Relaxed surfaces of HgBeTe2 (I-42d)

Miller indices refer to the conventional cell with roughly a = 6.0 Å, c = 11.9 Å. A slab's termination, or an adsorbate's site, needn't be the most stable one. Unless it was free, the lattice is the bulk crystal's, which may come from another functional.

A (100) slab (8 Be, 8 Hg and 16 Te atoms), relaxed in r2SCAN+rVV10:
32
Lattice="6.1261 0 0 0 11.8089 0 0 0 26.5122" pbc="T T F"
Te 1.483 7.298 8.227
Hg 3.138 2.849 8.313
Te 5.132 4.524 8.544
Be 2.941 8.967 8.46
Te 4.444 10.624 8.582
Te 1.225 1.174 8.928
Hg 3.143 5.886 10.132
Hg 0.02 8.889 10.126
Be 3.02 0.015 10.235
Be 6.097 2.921 10.19
Te 4.516 1.525 11.465
Te 1.244 4.431 11.681
Te 1.873 10.295 11.759
Te 4.627 7.41 12.006
Be 0.035 5.925 13.207
Hg 6.07 11.757 13.177
Hg 3.007 3.004 13.335
Be 3.098 8.836 13.305
Te 1.564 7.351 14.506
Te 4.936 4.466 14.753
Te 4.307 10.33 14.832
Te 1.453 1.427 15.047
Be 3.034 0.031 16.322
Be 6.083 2.938 16.277
Hg 3.083 5.872 16.386
Hg 0.08 8.876 16.38
Te 4.288 1.778 17.584
Te 1.381 4.137 17.93
Te 2.069 10.237 17.968
Be 6.004 5.795 18.052
Hg 0.075 0.103 18.2
Te 4.546 7.463 18.285
